Relaxed structures: amorphous SiO2/HfO2 with an oxide layer of 50% Th and 50% Ti

Each slab has the added oxide between SiO2 below and HfO2 above. Learned potentials melted, quenched and relaxed it. DFT then relaxed only its middle, for up to 12 steps.

A slab (Hf24O112Si24Th4Ti4), relaxed in r2SCAN:
168
Lattice="10.5 0 0 0 10.5 0 0 0 29" pbc="T T F"
O 6.931 1.698 5.035
O 6.355 4.455 5.264
O 7.755 9.486 5.259
O 8.863 3.273 5.384
O 6.727 7.056 5.534
O 9.401 7.14 5.622
Si 7.271 3.165 5.679
Si 6.895 0.259 5.836
O 5.298 10.439 5.838
O 0.881 2.665 5.872
O 4.234 6.1 5.949
Si 8.002 7.991 5.921
Si 5.842 5.8 6.08
O 1.516 6.285 6.088
O 3.029 1.208 6.457
Si 10.006 3.238 6.521
O 3.01 3.944 6.479
Si 10.464 6.344 6.628
Si 2.876 5.554 6.673
Si 2.219 2.569 6.791
Si 4.367 0.51 7.042
O 10.113 4.796 6.967
O 7.133 3.147 7.291
O 7.339 0.576 7.395
O 8.03 8.326 7.505
O 6.109 5.636 7.667
O 9.803 2.257 7.839
O 5.075 1.674 7.944
O 4.183 9.731 8.004
O 10.271 7.116 8.052
Si 6.678 1.872 8.162
O 2.779 5.827 8.272
O 1.797 2.549 8.37
Si 8.895 7.682 8.71
O 4.668 7.505 8.804
Si 0.348 2.388 9.118
Si 6.636 5.338 9.173
O 7.919 6.432 9.344
Si 4.731 9.012 9.274
Si 3.856 6.29 9.446
O 7.244 1.212 9.671
O 6.96 3.833 9.695
O 8.812 9.045 9.654
O 6.207 9.306 9.801
O 0.366 0.982 9.937
O 0.016 3.726 10.028
O 5.126 5.389 9.967
Si 7.58 10.079 10.104
O 3.58 9.395 10.319
O 3.077 6.829 10.761
O 0.626 8.98 11.174
Si 0.71 0.117 11.292
O 0.258 6.245 11.296
Si 10.338 4.649 11.376
O 4.836 0.927 11.478
Si 3.671 10.369 11.598
Th 6.09 2.801 11.674
O 7.825 10.133 11.707
O 2.201 0.502 11.804
O 8.776 4.748 11.88
Si 3.411 7.45 12.237
Si 0.482 7.654 12.151
O 10.17 0.666 12.386
O 0.613 3.814 12.537
O 7.883 2.01 12.727
O 3.913 9.066 12.665
Si 8.605 0.591 12.776
O 4.633 6.589 12.798
O 4.255 3.273 12.9
O 1.937 7.504 12.923
O 6.616 4.463 13.347
O 9.847 7.958 13.254
Si 8.165 4.95 13.366
O 7.829 6.463 13.892
O 5.719 0.44 14.199
O 8.628 10.305 14.237
Si 3.898 3.435 14.422
Ti 0.661 3.808 14.352
Hf 5.721 6.335 14.43
Ti 8.326 8.314 14.362
O 9.206 4.332 14.473
O 1.298 5.45 14.472
O 6.397 8.312 14.483
Hf 4.534 9.472 14.749
O 2.375 2.971 14.796
O 2.851 0.176 14.919
O 0.205 1.844 15.132
O 4.141 4.945 15.066
O 4.065 7.511 15.288
O 4.793 2.649 15.562
O 8.024 2.126 15.685
Hf 6.218 1.149 15.94
Ti 1.839 1.269 15.856
O 6.628 5.121 16.108
Th 2.244 6.452 16.146
O 8.796 8.346 16.061
Hf 9.391 0.527 16.159
O 0.486 4.243 16.582
O 4.932 10.146 16.619
O 0.801 10.326 16.625
Th 8.595 3.945 16.714
O 7.593 10.467 16.848
Hf 5.149 4.19 17.018
O 6.085 7.75 17.549
O 3.455 5.19 17.567
O 0.254 7.138 17.645
O 2.773 8.369 17.646
O 9.761 2.046 17.745
O 2.194 2.208 17.665
O 6.067 2.376 17.733
Hf 7.762 8.668 17.952
Ti 0.795 3.706 18.323
Hf 4.684 8.887 18.335
Hf 0.955 8.96 18.305
O 9.491 9.891 18.471
O 9.557 4.523 18.734
O 5.681 4.806 18.815
O 6.534 9.882 19.103
O 4.18 0.188 19.225
O 1.502 5.065 19.272
O 1.213 0.05 19.545
Hf 9.778 1.094 19.516
Hf 6.058 1.313 19.48
Hf 2.688 1.414 19.499
Hf 10.095 6.376 19.461
O 8.436 7.455 19.46
Th 3.924 5.455 19.796
O 7.946 1.964 19.956
O 0.837 2.525 19.973
O 4.345 2.638 20.032
O 4.363 7.656 19.955
O 0.881 7.84 20.044
O 2.69 1.235 21.658
O 6.192 1.235 21.657
O 9.688 1.229 21.655
O 2.684 6.484 21.655
O 6.19 6.486 21.652
O 9.693 6.479 21.653
O 2.69 3.76 21.846
O 6.189 3.761 21.843
O 9.69 3.755 21.849
O 2.69 9.01 21.847
O 6.189 9.012 21.844
O 9.691 9.006 21.846
Hf 0.94 2.641 22.138
Hf 4.439 2.644 22.138
Hf 7.939 2.642 22.139
Hf 0.939 7.89 22.139
Hf 4.438 7.896 22.136
Hf 7.939 7.893 22.134
Hf 2.689 5.228 23.237
Hf 6.19 5.229 23.234
Hf 9.69 5.227 23.238
Hf 2.69 10.477 23.239
Hf 6.191 10.478 23.238
Hf 9.69 10.475 23.238
O 0.937 1.267 23.609
O 4.44 1.269 23.609
O 7.94 1.269 23.613
O 0.937 6.517 23.614
O 4.438 6.519 23.605
O 7.939 6.52 23.605
O 0.941 4.076 23.664
O 4.44 4.079 23.664
O 7.937 4.079 23.664
O 0.94 9.326 23.666
O 4.441 9.327 23.665
O 7.939 9.327 23.661

A slab (Hf24O112Si24Th4Ti4), relaxed in r2SCAN:
168
Lattice="10.5 0 0 0 10.5 0 0 0 29" pbc="T T F"
O 0.493 5.216 5.002
O 2.573 7.153 5.19
O 10.473 7.84 5.445
O 10.097 2.412 5.605
Si 1.056 6.641 5.627
O 5.292 7.533 5.709
O 3.752 9.564 5.742
O 7.954 8.522 5.855
Si 0.107 3.94 5.994
Si 3.743 7.962 6.042
O 7.368 5.939 6.07
O 5.491 1.182 6.208
Si 6.806 7.455 6.325
O 10.063 10.273 6.332
Si 9.496 8.738 6.397
O 2.925 1.389 6.481
Si 4.159 0.345 6.634
O 8.011 1.134 6.742
Si 9.605 1.288 6.714
O 1.523 3.655 6.698
O 6.892 3.44 6.862
O 9.396 4.462 6.932
Si 6.64 1.864 7.139
Si 7.82 4.749 7.095
O 1.114 6.364 7.219
Si 2.595 2.684 7.371
O 3.295 7.754 7.606
O 3.906 3.559 7.691
O 6.683 7.696 7.937
O 9.544 8.254 7.958
O 10.08 1.79 8.208
O 5.128 5.672 8.159
O 4.412 10.347 8.17
Si 2.109 6.927 8.351
O 7.615 5.301 8.613
O 6.284 1.548 8.705
O 2.072 2.208 8.808
Si 4.027 4.717 8.812
Si 6.416 6.373 8.821
O 2.705 5.613 9.081
Si 0.719 1.376 9.29
Si 10.432 8.704 9.272
O 0.509 10.239 9.338
Si 5.134 0.641 9.411
O 1.284 7.819 9.39
O 4.5 4.177 10.239
O 4.209 1.601 10.309
O 6.317 6.627 10.389
O 9.458 8.247 10.486
O 5.646 10.071 10.474
O 0.57 1.912 10.801
Si 4.319 2.92 11.248
O 2.836 3.012 11.934
Si 6.288 6.957 11.939
Si 9.344 7.861 12.04
Si 1.269 2.661 12.061
Si 5.906 9.804 12.051
O 7.521 9.919 12.14
O 5.581 2.941 12.242
O 5.427 8.262 12.216
O 0.444 4.03 12.322
O 10.259 6.543 12.464
O 7.833 7.293 12.485
O 8.385 1.799 12.944
O 8.332 4.707 12.875
O 5.634 5.816 12.89
O 9.889 9.064 12.945
Si 9.893 5.018 13.003
O 5.201 0.036 13.3
Ti 8.723 0.085 13.336
O 1.049 1.667 13.31
Hf 7.105 3.195 13.527
O 3.145 6.807 13.697
Si 4.526 6.126 14.149
O 10.168 5.207 14.626
O 4.151 4.684 14.831
O 7.709 10.069 14.78
Si 0.912 1.331 14.875
O 5.979 2.154 14.903
Th 1.29 7.089 14.873
O 10.102 0.362 14.996
Th 7.637 6.642 15.09
O 5.45 7.138 15.061
O 8.643 3.072 15.194
O 6.669 4.626 15.236
Th 5.526 0.049 15.512
O 2.25 0.75 15.548
O 9.701 8.064 15.672
O 0.667 2.636 15.849
Hf 5.13 3.549 16.096
Ti 9.723 3.894 16.126
O 2.212 8.553 16.215
O 1.939 5.623 16.336
Hf 9.071 9.765 16.419
O 7.325 8.482 16.602
O 4.469 1.602 16.811
O 8.651 5.563 16.814
O 7.658 0.964 17.017
Th 2.319 1.691 17.62
O 3.67 3.854 17.701
O 0.373 10.287 17.787
O 8.843 3.332 17.956
O 6.276 3.545 18.007
O 5.692 9.906 17.997
O 6.01 6.68 18.095
O 0.628 6.886 18.135
Hf 1.805 8.611 18.062
O 0.991 3.602 18.182
Hf 2.164 5.308 18.249
Ti 7.527 1.984 18.402
Ti 6.975 8.509 18.369
Hf 7.559 5.254 18.473
O 8.51 9.609 18.644
O 3.173 7.234 18.697
O 3.015 10.065 18.749
O 8.203 7.168 19.12
Hf 4.767 3.455 19.543
Hf 4.746 0.048 19.617
O 3.651 1.829 19.617
Hf 10.155 3.336 19.641
O 8.825 1.632 19.725
Hf 4.799 6.708 19.702
Hf 10.051 10.474 19.664
Hf 10.036 6.75 19.751
O 6.169 1.632 19.92
O 8.915 4.955 19.912
O 3.6 5.052 19.884
O 0.829 1.574 20.067
O 5.792 8.591 20.119
O 0.567 8.653 20.095
O 6.147 5.083 20.156
O 0.89 5.169 20.151
O 4.915 3.372 21.792
O 10.166 3.366 21.781
O 4.914 6.868 21.792
O 10.164 6.866 21.782
O 4.915 10.368 21.79
O 10.165 10.365 21.785
O 2.196 3.363 21.986
O 7.445 3.364 21.977
O 2.195 6.866 21.987
O 7.441 6.862 21.984
O 2.195 10.365 21.989
O 7.444 10.364 21.976
Hf 1.082 1.614 22.271
Hf 6.33 1.614 22.267
Hf 1.083 5.114 22.267
Hf 6.328 5.112 22.275
Hf 1.081 8.614 22.27
Hf 6.33 8.614 22.269
Hf 3.667 3.364 23.378
Hf 8.918 3.362 23.366
Hf 3.667 6.865 23.379
Hf 8.919 6.861 23.368
Hf 3.669 10.364 23.377
Hf 8.916 10.362 23.368
O 4.965 1.618 23.744
O 10.213 1.617 23.742
O 10.214 5.112 23.739
O 4.966 8.617 23.748
O 10.214 8.611 23.742
O 2.522 1.615 23.803
O 7.771 1.612 23.791
O 2.522 5.115 23.798
O 4.965 5.115 23.753
O 7.772 5.11 23.796
O 2.523 8.615 23.802
O 7.773 8.615 23.791

A slab (Hf24O112Si24Th4Ti4), relaxed in r2SCAN:
168
Lattice="10.5 0 0 0 10.5 0 0 0 29" pbc="T T F"
O 1.396 0.926 5.091
O 4.021 1.155 5.132
O 2.792 8.955 5.138
O 6.609 2.054 5.286
O 0.823 3.657 5.396
O 9.337 1.757 5.538
Si 2.76 0.124 5.551
O 4.261 6.503 5.588
O 4.731 3.863 5.661
Si 0.438 2.083 5.781
Si 5.057 2.26 5.819
O 1.676 6.366 5.985
Si 2.963 7.455 5.968
O 9.622 5.495 6.197
Si 7.914 2.068 6.291
Si 0.707 5.04 6.335
Si 5.08 5.308 6.386
O 6.716 5.609 6.399
O 8.079 3.522 6.995
Si 8.201 5.135 6.968
O 2.84 0.066 7.17
O 0.707 1.94 7.363
O 5.08 1.998 7.432
O 3.342 8.028 7.445
O 7.493 1.018 7.482
O 5.368 9.921 7.745
O 1.086 4.467 7.847
O 4.499 5.243 7.915
Si 3.788 9.513 7.938
Si 6.01 0.874 8.161
O 8.447 5.785 8.425
Si 0.792 3.009 8.566
O 9.956 3.169 9.385
O 2.055 2.549 9.467
Si 4.649 5.402 9.49
O 3.728 9.341 9.594
O 5.87 1.211 9.739
O 6.21 5.501 9.815
Si 7.778 5.833 9.926
O 3.876 6.72 9.969
O 3.989 4.134 10.226
O 7.826 7.325 10.642
Si 2.805 3.184 10.729
Si 3.59 8.124 10.678
O 8.518 4.875 10.963
O 10.447 1.035 11.187
O 7.91 1.404 11.2
Si 6.324 1.739 11.195
O 2.141 8.219 11.351
O 6.186 3.318 11.514
Th 9.89 3.273 11.523
O 1.706 3.985 11.63
O 3.342 2.005 11.709
O 8.853 9.427 11.665
Si 9.112 0.473 11.789
Si 8.468 7.914 11.984
O 4.599 8.024 12.082
O 5.569 0.971 12.419
O 9.764 7.071 12.444
Si 4.011 1.133 12.898
Si 5.893 4.117 12.921
O 6.279 5.716 12.957
O 4.31 4.19 13.216
O 3.39 10.21 13.178
O 9.123 1.173 13.331
O 7.495 8.048 13.327
O 10.222 4.479 13.498
O 1.487 6.253 13.476
Ti 5.487 7.238 13.502
Th 2.13 8.498 13.495
O 1.082 2.08 13.643
Si 10.375 6.074 13.555
Th 2.267 3.986 13.93
O 0.473 9.898 13.93
O 6.806 3.328 14.003
Si 0.065 0.925 14.075
O 3.797 1.921 14.341
O 3.925 6.733 14.573
O 7.275 10.391 14.601
Si 7.394 8.825 14.871
O 9.893 6.552 15.02
O 5.957 8.11 15.143
Th 7.191 1.838 15.517
O 10.191 1.27 15.665
O 8.497 8.627 16.026
O 1.819 5.484 16.127
O 5.271 0.543 16.244
Ti 3.994 1.675 16.218
O 2.201 8.178 16.166
O 1.927 2.921 16.285
Ti 3.223 6.701 16.254
O 5.274 3.101 16.363
O 9.289 4.158 16.488
Ti 10.414 5.604 16.468
Si 0.985 1.614 16.589
O 2.105 0.447 16.707
O 10.179 6.996 17.669
O 4.148 7.35 17.769
O 7.389 2.268 17.902
O 0.33 2.08 18.021
Hf 8.837 8.636 18.001
Hf 2.029 9.101 17.997
O 3.712 2.224 18.135
O 3.743 4.793 18.145
O 7.106 7.496 18.097
O 0.129 9.791 18.193
O 7.255 10.044 18.171
O 7.205 4.764 18.301
O 3.834 9.922 18.331
Hf 5.525 3.552 18.368
Hf 8.937 3.636 18.441
O 0.348 4.681 18.374
Hf 2.082 3.559 18.544
Hf 5.577 8.808 18.512
O 1.936 7.404 19.253
Hf 7.33 0.949 19.65
Hf 3.766 6.233 19.63
Hf 0.19 0.794 19.716
Hf 3.757 0.928 19.729
Hf 0.198 6.298 19.656
Hf 7.23 6.259 19.695
O 5.577 2.121 19.794
O 9.056 2.141 19.842
O 9.005 7.445 19.809
O 1.996 2.164 19.962
O 5.431 7.453 19.998
O 5.426 4.905 20.099
O 8.992 4.919 20.111
O 1.978 10.136 20.059
O 5.56 10.129 20.148
O 2.089 4.954 20.152
O 8.985 10.15 20.157
O 0.249 0.802 21.797
O 3.759 0.802 21.799
O 7.249 0.802 21.8
O 0.253 6.053 21.797
O 3.757 6.05 21.799
O 7.251 6.052 21.799
O 0.253 3.522 21.986
O 3.755 3.521 21.988
O 7.257 3.522 21.99
O 0.249 8.773 22.001
O 3.753 8.772 21.998
O 7.247 8.771 21.999
Hf 2.005 4.636 22.275
Hf 5.506 4.638 22.275
Hf 9.005 4.636 22.277
Hf 2.001 9.884 22.282
Hf 5.501 9.889 22.287
Hf 8.998 9.885 22.284
Hf 0.251 2.049 23.381
Hf 3.753 2.05 23.382
Hf 7.253 2.05 23.384
Hf 0.25 7.295 23.387
Hf 3.751 7.296 23.387
Hf 7.248 7.296 23.388
O 2.001 0.75 23.754
O 5.502 0.754 23.763
O 8.998 0.75 23.756
O 2.002 3.192 23.8
O 5.504 3.196 23.802
O 9.006 3.194 23.806
O 2.001 5.997 23.753
O 5.502 5.999 23.757
O 9.002 5.999 23.755
O 2.001 8.439 23.809
O 5.498 8.443 23.816
O 8.997 8.44 23.811

A slab (Hf24O112Si24Th4Ti4), relaxed in r2SCAN:
168
Lattice="10.5 0 0 0 10.5 0 0 0 29" pbc="T T F"
O 1.267 0.123 5.088
O 0.49 7.967 5.193
O 6.557 0.323 5.283
O 2.345 2.781 5.26
O 9.202 10.196 5.329
O 3.813 0.568 5.4
O 9.549 5.747 5.581
Si 2.338 1.19 5.718
O 1.743 5.409 5.746
O 5.148 8.707 5.689
Si 0.176 9.542 5.661
O 7.135 4.186 5.907
Si 5.132 10.328 5.946
O 4.388 4.452 5.974
Si 0.481 6.482 5.979
O 7.004 6.656 6.002
Si 2.765 4.144 6.116
Si 7.849 10.387 6.214
Si 8.097 5.47 6.282
Si 6.256 7.944 6.621
Si 5.749 4.013 6.797
O 7.51 8.94 6.885
O 1.971 1.234 7.301
O 0.181 9.492 7.275
O 5.652 2.505 7.351
O 7.8 0.941 7.475
O 5.297 0.058 7.571
O 0.517 6.892 7.553
O 2.685 3.723 7.686
O 8.501 5.274 7.857
O 5.387 7.601 7.951
Si 6.307 1.23 8.123
O 5.978 4.854 8.188
Si 0.326 8.301 8.343
Si 2.272 2.344 8.431
Si 7.326 5.325 8.973
O 9.38 8.416 9.104
Si 4.416 7.964 9.205
O 3.538 9.371 9.151
O 3.481 1.667 9.282
O 0.903 2.61 9.265
O 3.444 6.649 9.29
O 1.282 7.941 9.644
O 6.543 1.419 9.69
O 7.442 6.751 9.707
O 1.344 5.087 9.759
Si 3.487 0.225 10.083
O 7.535 4.234 10.118
Si 2.03 6.534 10.072
Si 8.542 7.787 10.347
Si 0.851 3.709 10.454
O 5.184 8.053 10.613
O 2.107 0.339 10.935
O 4.809 0.224 11.031
O 9.939 3.968 11.17
O 7.716 8.897 11.195
Si 6.274 1.635 11.302
Si 8.346 3.881 11.44
O 9.569 7.095 11.393
O 5.253 2.837 11.644
O 1.93 3.04 11.553
O 2.201 6.399 11.682
O 7.846 2.377 11.767
Ti 5.968 9.259 11.751
Si 1.594 1.408 12.075
O 10.489 1.408 12.155
O 6.715 0.466 12.386
Th 3.995 4.404 12.553
O 7.929 4.842 12.681
Th 0.546 7.425 12.987
O 5.487 8.668 13.349
O 2.306 1 13.447
Th 8.836 0.834 13.484
O 2.566 8.576 13.527
O 10.292 9.507 13.666
O 4.15 6.197 13.794
O 2.79 3.634 14.072
Si 8.242 4.863 14.286
Ti 4.203 7.87 14.388
O 9.691 5.61 14.47
O 5.337 3.194 14.563
O 8.111 3.339 14.842
Th 1.621 10.035 15.01
O 7.167 5.769 15.09
O 10.418 1.491 15.15
O 7.299 0.907 15.294
O 0.901 7.517 15.263
Ti 3.752 3.116 15.524
Ti 6.609 2.396 15.781
O 5.461 7.614 15.836
O 0.874 4.067 16.03
Si 6.931 7.06 16.05
O 3.249 8.688 15.973
O 8.182 8.092 16.065
O 2.248 1.77 16.199
Si 0.725 2.477 16.154
Hf 0.285 5.975 16.202
O 3.823 4.644 16.429
O 4.814 1.897 16.71
O 10.472 2.293 17.604
O 7.391 2.59 17.638
O 7.046 6.631 17.674
O 1.867 6.428 17.754
O 9.78 6.61 17.762
O 9.889 9.927 17.793
O 2.016 10.064 17.794
Hf 3.19 8.283 17.916
O 7.399 10.092 18.005
Hf 3.417 1.163 18.126
Hf 8.582 8.309 18.069
Hf 8.823 1.121 18.209
Hf 3.346 4.983 18.292
O 2.595 3.05 18.378
O 4.48 9.704 18.488
O 4.371 6.831 18.732
O 5.105 4.463 19.08
O 5.027 1.49 19.401
Hf 6.419 3.01 19.406
O 10.262 4.586 19.441
Hf 6.194 6.282 19.425
Hf 0.754 9.928 19.45
Hf 0.855 2.962 19.478
Hf 0.571 6.413 19.474
Hf 6.114 10.178 19.48
O 10.001 8.218 19.685
O 10.117 1.205 19.763
O 7.141 8.202 19.8
O 2.105 8.258 19.793
O 2.204 1.07 19.905
O 7.53 1.257 19.932
O 7.429 4.729 19.962
O 2.179 4.912 19.988
O 1.008 2.976 21.574
O 6.254 2.982 21.579
O 0.999 6.48 21.578
O 6.251 6.476 21.564
O 1.001 9.971 21.579
O 6.254 9.972 21.572
O 3.532 2.974 21.773
O 8.78 2.978 21.767
O 3.525 6.476 21.766
O 8.778 6.479 21.776
O 3.529 9.974 21.767
O 8.779 9.979 21.78
Hf 2.416 1.224 22.058
Hf 7.667 1.228 22.063
Hf 2.415 4.725 22.057
Hf 7.664 4.729 22.058
Hf 2.411 8.226 22.061
Hf 7.666 8.227 22.058
Hf 5.002 6.475 23.149
Hf 5 2.976 23.162
Hf 10.251 2.978 23.156
Hf 10.249 6.477 23.165
Hf 5 9.973 23.155
Hf 10.252 9.977 23.166
O 1.045 1.227 23.529
O 6.293 1.225 23.53
O 1.044 4.729 23.529
O 6.294 4.732 23.53
O 1.043 8.228 23.539
O 6.293 8.222 23.525
O 3.854 1.223 23.586
O 9.105 1.234 23.591
O 3.853 4.727 23.583
O 9.102 4.726 23.586
O 3.853 8.225 23.582
O 9.101 8.228 23.591

A slab (Hf24O112Si24Th4Ti4), relaxed in r2SCAN:
168
Lattice="10.5 0 0 0 10.5 0 0 0 30" pbc="T T F"
O 7.506 3.908 5.495
O 5.923 6.235 5.684
O 10.264 2.8 5.772
Si 8.931 3.667 6.281
O 4.933 3.802 6.328
Si 6.281 4.722 6.256
O 3.517 6.931 6.313
O 5.306 8.948 6.326
O 1.143 0.468 6.402
O 2.437 2.69 6.409
Si 5.055 7.336 6.55
O 4.754 1.205 6.62
O 9.44 5.187 6.591
Si 0.943 2.064 6.687
O 1.452 8.335 6.808
Si 3.985 2.627 6.957
O 1.377 5.684 7.133
Si 2.263 7.018 7.316
Si 4.836 10.209 7.285
Si 1.723 9.815 7.387
O 8.547 2.899 7.663
O 6.855 5.044 7.745
O 3.308 9.922 7.712
Si 10.419 5.594 7.812
O 5.298 7.05 8.137
O 0.447 2.175 8.257
O 3.798 2.827 8.561
O 10.167 6.987 8.588
O 5.816 10.239 8.591
Si 6.586 6.3 8.729
Si 9.658 3 8.842
O 7.691 7.498 8.794
O 1.031 9.946 8.809
O 2.628 7.058 8.897
O 10.247 4.505 8.994
Si 9.073 7.577 9.599
O 9.446 9.075 10.041
Si 6.052 0.409 10.061
Si 3.878 2.594 10.117
Si 0.522 9.387 10.229
O 7.597 0.744 10.347
O 5.227 1.76 10.289
O 6.495 5.763 10.256
O 9.239 2.646 10.398
Si 2.664 7.461 10.448
O 2.585 1.758 10.613
O 3.534 8.807 10.653
O 3.918 4.018 10.78
O 1.153 7.976 10.774
O 8.91 6.638 10.898
O 0.784 0.011 11.333
O 5.592 10.005 11.31
Si 8.226 1.771 11.436
O 3.326 6.409 11.443
Si 7.434 6.296 11.483
Si 1.971 0.958 11.864
Si 4.204 9.517 11.92
Si 3.654 4.929 12.088
O 7.091 2.698 12.166
O 6.744 7.561 12.156
O 3.16 0.074 12.556
O 7.791 5.243 12.612
O 9.085 1.186 12.666
O 2.244 4.512 12.756
O 5.056 4.834 12.908
O 1.393 1.885 13.019
Th 0.174 3.828 13.059
O 4.644 8.63 13.229
Ti 6.752 4 13.421
Si 6.318 8.369 13.47
O 7.105 9.713 13.632
O 9.566 8.44 13.947
Hf 8.96 10.296 14.26
O 8.5 3.845 14.423
O 0.161 5.63 14.468
O 3.796 2.464 14.61
O 6.061 7.492 14.818
O 0.251 0.127 15.035
O 2.563 7.014 15.01
O 0.322 3.124 15.089
Ti 10.184 7.266 15.14
O 5.983 4.026 15.213
Ti 4.037 7.997 15.17
Th 1.982 1.284 15.392
Si 4.577 3.338 15.69
Ti 9.549 4.463 15.859
O 8.745 6.402 15.871
O 3.705 9.493 16.047
O 8.137 10.145 16.102
O 3.703 4.543 16.377
Th 6.656 6.077 16.699
O 0.569 7.721 16.7
Hf 2.263 5.981 16.774
O 4.452 7.089 16.774
O 4.859 2.413 17.006
O 8.14 4.254 17.082
O 0.61 4.839 17.112
O 1.66 2.193 17.321
Si 8.076 0.03 17.641
O 8.347 1.606 17.967
O 2.367 7.263 18.391
Th 4.35 8.77 18.377
O 6.602 10.206 18.38
O 6.007 4.738 18.539
O 9.4 9.863 18.484
Hf 4.326 3.442 18.607
O 2.681 4.798 18.637
O 6.336 7.296 18.644
O 2.303 9.843 18.635
Hf 1.088 3.388 18.747
Hf 0.439 8.304 18.692
O 9.38 7.038 18.816
Hf 7.718 3.302 18.91
O 9.637 3.945 19.176
O 5.825 2.412 19.503
O 2.994 2.363 19.612
O 0.58 1.741 19.885
Hf 2.322 0.583 20.164
Hf 9.493 0.576 20.236
Hf 9.73 5.709 20.196
Hf 5.905 6.033 20.18
Hf 2.584 6.115 20.222
O 4.26 7.318 20.249
Hf 6.306 0.645 20.253
O 0.834 7.149 20.371
O 4.388 10.262 20.435
O 8.027 1.955 20.509
O 4.358 4.735 20.623
O 7.742 4.994 20.568
O 1.018 4.633 20.66
O 0.668 9.83 20.693
O 7.834 9.875 20.774
O 2.58 0.605 22.34
O 6.081 0.609 22.34
O 9.581 0.604 22.341
O 2.579 5.852 22.324
O 6.077 5.856 22.324
O 9.583 5.853 22.328
O 2.58 3.323 22.525
O 6.082 3.328 22.527
O 9.584 3.323 22.523
O 2.579 8.578 22.532
O 6.081 8.581 22.535
O 9.579 8.577 22.531
Hf 0.832 4.44 22.806
Hf 4.33 4.439 22.806
Hf 7.834 4.439 22.804
Hf 0.83 9.692 22.823
Hf 4.33 9.691 22.822
Hf 7.831 9.693 22.825
Hf 2.581 1.855 23.923
Hf 6.082 1.857 23.922
Hf 9.583 1.857 23.922
Hf 2.579 7.098 23.913
Hf 6.079 7.099 23.913
Hf 9.58 7.101 23.915
O 0.834 0.558 24.299
O 4.332 0.557 24.298
O 7.831 0.56 24.299
O 0.831 3.002 24.341
O 4.33 3 24.339
O 7.834 3.002 24.337
O 0.833 5.803 24.283
O 4.329 5.802 24.281
O 7.829 5.805 24.277
O 0.828 8.245 24.345
O 4.328 8.243 24.343
O 7.831 8.245 24.346
